Relaxed surfaces of Bi12ZrO20 (I23)

Miller indices refer to the conventional cell with roughly a = 10.3 Å. A slab's termination, or an adsorbate's site, needn't be the most stable one. Unless it was free, the lattice is the bulk crystal's, which may come from another functional.

A (110) slab (12 Bi, 20 O and 1 Zr atoms), relaxed in r2SCAN with the first 13 atoms held:
33
Lattice="8.8909 0 0 -2.9636 8.3824 0 0 0 22.3122" pbc="T T F"
Bi 2.041 0.827 9.777
Bi 5.983 6.073 9.967
Bi 5.983 2.221 10.121
O -0.789 6.673 10.342
O 3.623 2.327 11.156
O 0.987 4.191 11.156
Zr 2.964 4.191 11.156
O 6.232 4.191 11.156
O 1.874 7.272 11.156
O 6.554 1.48 11.97
Bi 0.099 6.381 12.191
Bi 3.731 7.666 12.345
Bi 0.099 2.199 12.535
Bi 8.35 1.029 7.8
O 1.25 2.257 8.185
O -2.298 7.941 8.522
O 6.889 4.71 8.652
O 3.806 0.516 8.809
Bi 0.068 4.189 9.036
Bi 2.113 7.19 9.023
O 6.73 0.074 9.162
O -0.807 2.321 9.596
O 3.573 5.225 9.635
O 2.457 0.013 12.717
O 3.735 5.11 12.677
O -2.173 6.369 13.15
Bi 3.927 1.461 13.277
Bi 6.074 4.388 13.289
O -0.782 3.761 13.503
O 2.144 8.065 13.66
O 8.253 0.481 13.79
O 1.711 1.931 14.127
Bi -1.813 8.216 14.512

A (110) slab (12 Bi, 20 O and 1 Zr atoms), relaxed in r2SCAN with the first 19 atoms held:
33
Lattice="8.8909 0 0 -2.9636 8.3824 0 0 0 22.3122" pbc="T T F"
Bi 8.35 1.029 6.55
O 1.25 2.257 6.935
O -2.298 7.941 7.272
O 6.889 4.71 7.402
O 3.806 0.516 7.559
Bi 0.068 4.189 7.786
Bi 2.113 7.19 7.773
O 6.73 0.074 7.912
O -0.807 2.321 8.346
O 3.573 5.225 8.385
Bi 2.041 0.827 8.527
Bi 5.983 6.073 8.717
Bi 5.983 2.221 8.871
O -0.789 6.673 9.092
O 3.623 2.327 9.906
O 0.987 4.191 9.906
Zr 2.964 4.191 9.906
O 6.232 4.191 9.906
O 1.874 7.272 9.906
O 6.529 1.493 10.779
Bi 0.115 6.348 10.974
Bi 3.529 7.723 11.412
O 2.347 0 11.468
Bi -0.095 2.232 11.467
O 3.672 5.066 11.486
O 6.612 6.385 11.88
Bi 5.954 4.415 12.041
Bi 3.701 1.538 12.099
O -0.875 3.846 12.405
O 1.876 8.112 12.59
O 8.158 0.526 12.745
O 1.665 1.87 13.014
Bi -1.872 8.13 13.288

A (110) slab with OH added as an adsorbate (12 Bi, 1 H, 21 O and 1 Zr atoms, net moment 1 μB), relaxed in r2SCAN with the first 19 atoms held:
35
Lattice="8.8909 0 0 -2.9636 8.3824 0 0 0 22.3122" pbc="T T F"
Bi 8.35 1.029 6.55
O 1.25 2.257 6.935
O -2.298 7.941 7.272
O 6.889 4.71 7.402
O 3.806 0.516 7.559
Bi 0.068 4.189 7.786
Bi 2.113 7.19 7.773
O 6.73 0.074 7.912
O -0.807 2.321 8.346
O 3.573 5.225 8.385
Bi 2.041 0.827 8.527
Bi 5.983 6.073 8.717
Bi 5.983 2.221 8.871
O -0.789 6.673 9.092
O 3.623 2.327 9.906
O 0.987 4.191 9.906
Zr 2.964 4.191 9.906
O 6.232 4.191 9.906
O 1.874 7.272 9.906
O 6.567 1.449 10.762
Bi 0.014 6.355 11.041
Bi 0.007 2.169 11.296
Bi 3.485 7.645 11.322
O 3.788 5.392 11.366
O 2.258 0.003 11.723
O -2.186 6.249 11.851
Bi 6.014 4.3 12.014
O 1.997 2.994 12.152
O -0.841 3.77 12.272
Bi 3.694 1.324 12.603
O 1.954 7.794 12.639
O 8.412 0.672 12.803
H 1.782 3.503 12.944
Bi -1.931 7.88 13.575
O 2.514 0.857 14.235

A (110) slab with OH added as an adsorbate (12 Bi, 1 H, 21 O and 1 Zr atoms, net moment 1 μB), relaxed in r2SCAN with the first 19 atoms held:
35
Lattice="8.8909 0 0 -2.9636 8.3824 0 0 0 22.3122" pbc="T T F"
Bi 8.35 1.029 6.55
O 1.25 2.257 6.935
O -2.298 7.941 7.272
O 6.889 4.71 7.402
O 3.806 0.516 7.559
Bi 0.068 4.189 7.786
Bi 2.113 7.19 7.773
O 6.73 0.074 7.912
O -0.807 2.321 8.346
O 3.573 5.225 8.385
Bi 2.041 0.827 8.527
Bi 5.983 6.073 8.717
Bi 5.983 2.221 8.871
O -0.789 6.673 9.092
O 3.623 2.327 9.906
O 0.987 4.191 9.906
Zr 2.964 4.191 9.906
O 6.232 4.191 9.906
O 1.874 7.272 9.906
O 6.533 1.446 10.75
Bi 0.051 6.277 11.017
Bi 3.55 7.651 11.29
Bi -0.042 2.08 11.445
O 3.693 5.317 11.426
O -0.607 8.257 11.704
O -2.157 6.213 11.937
Bi 5.997 4.279 12.028
O -0.898 3.679 12.385
O 8.089 0.291 12.55
Bi 3.679 1.292 12.576
O 2.057 7.92 12.629
O 1.395 1.753 13.105
Bi -1.949 8.011 13.464
O 3.245 0.316 14.455
H 0.978 8.03 14.512

A (110) slab with OH added as an adsorbate (12 Bi, 1 H, 21 O and 1 Zr atoms, net moment 1 μB), relaxed in r2SCAN with the first 19 atoms held:
35
Lattice="8.8909 0 0 -2.9636 8.3824 0 0 0 22.3122" pbc="T T F"
Bi 8.35 1.029 6.55
O 1.25 2.257 6.935
O -2.298 7.941 7.272
O 6.889 4.71 7.402
O 3.806 0.516 7.559
Bi 0.068 4.189 7.786
Bi 2.113 7.19 7.773
O 6.73 0.074 7.912
O -0.807 2.321 8.346
O 3.573 5.225 8.385
Bi 2.041 0.827 8.527
Bi 5.983 6.073 8.717
Bi 5.983 2.221 8.871
O -0.789 6.673 9.092
O 3.623 2.327 9.906
O 0.987 4.191 9.906
Zr 2.964 4.191 9.906
O 6.232 4.191 9.906
O 1.874 7.272 9.906
O 6.603 1.56 10.787
Bi 0.08 6.346 11.013
Bi 3.515 7.642 11.346
Bi -0.024 2.35 11.412
O 3.77 5.267 11.374
O 2.258 0.01 11.708
O 6.569 6.355 11.844
O 1.925 2.827 12.049
Bi 5.913 4.38 11.999
Bi 3.687 1.501 12.264
O -0.857 3.978 12.291
O 1.869 7.918 12.535
O 8.481 0.808 12.885
Bi -1.903 7.892 13.435
O 2.55 1.135 14.218
H 2.053 1.962 14.295

A (110) slab with OH added as an adsorbate (12 Bi, 1 H, 21 O and 1 Zr atoms, net moment 1 μB), relaxed in r2SCAN with the first 19 atoms held:
35
Lattice="8.8909 0 0 -2.9636 8.3824 0 0 0 22.3122" pbc="T T F"
Bi 8.35 1.029 6.55
O 1.25 2.257 6.935
O -2.298 7.941 7.272
O 6.889 4.71 7.402
O 3.806 0.516 7.559
Bi 0.068 4.189 7.786
Bi 2.113 7.19 7.773
O 6.73 0.074 7.912
O -0.807 2.321 8.346
O 3.573 5.225 8.385
Bi 2.041 0.827 8.527
Bi 5.983 6.073 8.717
Bi 5.983 2.221 8.871
O -0.789 6.673 9.092
O 3.623 2.327 9.906
O 0.987 4.191 9.906
Zr 2.964 4.191 9.906
O 6.232 4.191 9.906
O 1.874 7.272 9.906
O 6.287 1.473 10.813
Bi 0.111 6.413 11.013
Bi 0.039 2.348 11.443
O 3.803 5.219 11.363
Bi 3.537 7.741 11.403
O 2.309 0.048 11.533
O -2.234 6.348 11.735
Bi 3.694 1.531 12.009
Bi 5.916 4.394 12.069
O 1.92 2.701 12.352
O -0.881 3.896 12.443
O 1.897 7.982 12.593
O 8.256 0.57 12.723
Bi -2.146 7.682 13.384
O 5.3 6.146 13.934
H 4.812 6.18 14.762

A (110) slab (12 Bi, 20 O and 1 Zr atoms), relaxed in r2SCAN with the first 19 atoms held:
33
Lattice="8.8909 0 0 -2.9636 8.3824 0 0 0 22.3122" pbc="T T F"
Bi 8.35 1.029 6.55
O 1.25 2.257 6.935
O -2.298 7.941 7.272
O 6.889 4.71 7.402
O 3.806 0.516 7.559
Bi 0.068 4.189 7.786
Bi 2.113 7.19 7.773
O 6.73 0.074 7.912
O -0.807 2.321 8.346
O 3.573 5.225 8.385
Bi 2.041 0.827 8.527
Bi 5.983 6.073 8.717
Bi 5.983 2.221 8.871
O -0.789 6.673 9.092
O 3.623 2.327 9.906
O 0.987 4.191 9.906
Zr 2.964 4.191 9.906
O 6.232 4.191 9.906
O 1.874 7.272 9.906
O 6.644 1.522 10.78
Bi 0.005 6.298 11.014
Bi -0.223 2.069 11.307
Bi 3.517 7.454 11.349
O 3.595 5.216 11.492
O -0.671 8.367 11.647
O 6.656 6.275 11.845
Bi 5.998 4.319 12.027
O -0.859 3.761 12.272
Bi 3.84 1.243 12.429
O 1.948 7.799 12.662
O 8.393 0.672 12.888
Bi -1.838 7.975 13.538
O 2.485 1.155 13.995

A (110) slab (12 Bi, 20 O and 1 Zr atoms), relaxed in HSE06+D4 with the first 19 atoms held:
33
Lattice="8.8909 0 0 -2.9636 8.3824 0 0 0 22.3122" pbc="T T F"
Bi 8.35 1.029 6.55
O 1.25 2.257 6.935
O -2.298 7.941 7.272
O 6.889 4.71 7.402
O 3.806 0.516 7.559
Bi 0.068 4.189 7.786
Bi 2.113 7.19 7.773
O 6.73 0.074 7.912
O -0.807 2.321 8.346
O 3.573 5.225 8.385
Bi 2.041 0.827 8.527
Bi 5.983 6.073 8.717
Bi 5.983 2.221 8.871
O -0.789 6.673 9.092
O 3.623 2.327 9.906
O 0.987 4.191 9.906
Zr 2.964 4.191 9.906
O 6.232 4.191 9.906
O 1.874 7.272 9.906
O 6.649 1.521 10.75
Bi 0.012 6.305 10.989
Bi -0.234 2.076 11.267
Bi 3.516 7.445 11.314
O 3.576 5.227 11.465
O -0.628 8.364 11.598
O -2.211 6.27 11.806
Bi 6.021 4.334 12.009
O -0.871 3.736 12.253
Bi 3.872 1.259 12.356
O 1.978 7.829 12.625
O 8.44 0.679 12.831
Bi -1.786 8.019 13.472
O 2.494 1.22 13.892

A (110) slab with OH added as an adsorbate (12 Bi, 1 H, 21 O and 1 Zr atoms, net moment 1 μB), relaxed in HSE06+D4 with the first 19 atoms held:
35
Lattice="8.8909 0 0 -2.9636 8.3824 0 0 0 22.3122" pbc="T T F"
Bi 8.35 1.029 6.55
O 1.25 2.257 6.935
O -2.298 7.941 7.272
O 6.889 4.71 7.402
O 3.806 0.516 7.559
Bi 0.068 4.189 7.786
Bi 2.113 7.19 7.773
O 6.73 0.074 7.912
O -0.807 2.321 8.346
O 3.573 5.225 8.385
Bi 2.041 0.827 8.527
Bi 5.983 6.073 8.717
Bi 5.983 2.221 8.871
O -0.789 6.673 9.092
O 3.623 2.327 9.906
O 0.987 4.191 9.906
Zr 2.964 4.191 9.906
O 6.232 4.191 9.906
O 1.874 7.272 9.906
O 6.582 1.399 10.729
Bi 0.011 6.35 11.009
Bi 0.017 2.17 11.264
O 3.778 5.439 11.345
Bi 3.462 7.644 11.289
O -0.67 8.372 11.683
O -2.158 6.238 11.823
Bi 6.042 4.31 11.996
O 1.998 2.995 12.115
O -0.855 3.729 12.255
Bi 3.707 1.334 12.536
O 1.995 7.841 12.637
O 8.459 0.666 12.741
H 1.787 3.476 12.921
Bi -1.892 7.904 13.52
O 2.528 0.895 14.161

A (110) slab with OH added as an adsorbate (12 Bi, 1 H, 21 O and 1 Zr atoms, net moment 1 μB), relaxed in HSE06+D4 with the first 19 atoms held:
35
Lattice="8.8909 0 0 -2.9636 8.3824 0 0 0 22.3122" pbc="T T F"
Bi 8.35 1.029 6.55
O 1.25 2.257 6.935
O -2.298 7.941 7.272
O 6.889 4.71 7.402
O 3.806 0.516 7.559
Bi 0.068 4.189 7.786
Bi 2.113 7.19 7.773
O 6.73 0.074 7.912
O -0.807 2.321 8.346
O 3.573 5.225 8.385
Bi 2.041 0.827 8.527
Bi 5.983 6.073 8.717
Bi 5.983 2.221 8.871
O -0.789 6.673 9.092
O 3.623 2.327 9.906
O 0.987 4.191 9.906
Zr 2.964 4.191 9.906
O 6.232 4.191 9.906
O 1.874 7.272 9.906
O 6.527 1.411 10.713
Bi 0.054 6.275 10.989
Bi 3.531 7.646 11.265
Bi -0.056 2.074 11.375
O 3.684 5.351 11.392
O -0.577 8.247 11.662
O -2.12 6.195 11.921
Bi 6.017 4.285 12.011
O 8.122 0.252 12.433
O -0.924 3.621 12.359
Bi 3.687 1.299 12.507
O 2.074 7.956 12.608
O 1.393 1.755 12.99
Bi -1.934 8.032 13.386
O 3.238 0.362 14.391
H 0.975 8.087 14.476
